Relaxed structures: Fm-3m Co2FeSi(110) on Fm-3m Au(110)

1 cell of Co2FeSi(110) on 2 of Au(110), with [1-10] along [001]; the film is strained by +4.1% and +4.1% in the plane and −4.5% along its normal. The learned potential PET-MAD placed the film on the substrate, for up to three pairs of terminations. DFT then relaxed up to 6 Å on each side of the interface, with the rest of the substrate held and the rest of the film rigid, and the same atoms of each slab alone.

The interface (16 Au, 12 Co, 6 Fe and 6 Si atoms), relaxed in r2SCAN+rVV10:
40
Lattice="0 4.1116 0 -5.8147 0 0 0 0 35.84" pbc="T T F"
Au -4.355 2.052 7.12
Au -1.448 2.052 7.12
Au -5.81 4.108 8.379
Au -2.903 4.108 8.379
Au -4.357 2.054 9.963
Au -1.45 2.054 9.963
Au -5.813 0.001 11.377
Au -2.906 0.001 11.377
Au -4.366 2.046 12.843
Au -1.453 2.046 12.843
Au -2.913 4.099 14.274
Au -0.006 4.093 14.301
Au -4.365 2.04 15.764
Au -1.471 2.042 15.764
Au -0.014 0.116 17.19
Au -2.921 4.01 17.159
Fe -2.922 1.683 19.115
Si -0.014 1.643 19.244
Co -4.397 3.647 19.312
Co -1.446 3.647 19.312
Co -4.371 1.622 21.132
Co -1.473 1.622 21.132
Si -2.922 3.676 21.11
Fe -0.014 3.681 21.152
Fe -2.922 1.614 23.041
Si -0.015 1.615 23.047
Co -4.348 3.668 23.065
Co -1.496 3.669 23.065
Co -4.376 1.611 24.968
Co -1.468 1.611 24.968
Si -2.922 3.667 24.968
Fe -0.015 3.667 24.968
Fe -2.922 1.611 26.855
Si -0.015 1.611 26.855
Co -4.376 3.667 26.855
Co -1.468 3.667 26.855
Co -4.376 1.611 28.742
Co -1.468 1.611 28.742
Si -2.922 3.667 28.742
Fe -0.015 3.667 28.742

The strained slab of Fm-3m Co2FeSi(110) alone (12 Co, 6 Fe and 6 Si atoms), relaxed in r2SCAN+rVV10:
24
Lattice="0 4.1116 0 -5.8147 0 0 0 0 23.04" pbc="T T F"
Fe -2.929 1.577 6.712
Si -0.021 1.577 6.708
Co -4.421 3.601 6.774
Co -1.437 3.663 6.775
Co -4.386 1.583 8.645
Co -1.471 1.57 8.645
Si -2.929 3.632 8.581
Fe -0.021 3.632 8.636
Fe -2.929 1.577 10.542
Si -0.021 1.577 10.547
Co -4.352 3.631 10.558
Co -1.505 3.634 10.558
Co -4.382 1.577 12.463
Co -1.475 1.577 12.463
Si -2.929 3.632 12.463
Fe -0.021 3.632 12.463
Fe -2.929 1.577 14.35
Si -0.021 1.577 14.35
Co -4.382 3.632 14.35
Co -1.475 3.632 14.35
Co -4.382 1.577 16.237
Co -1.475 1.577 16.237
Si -2.929 3.632 16.237
Fe -0.021 3.632 16.237
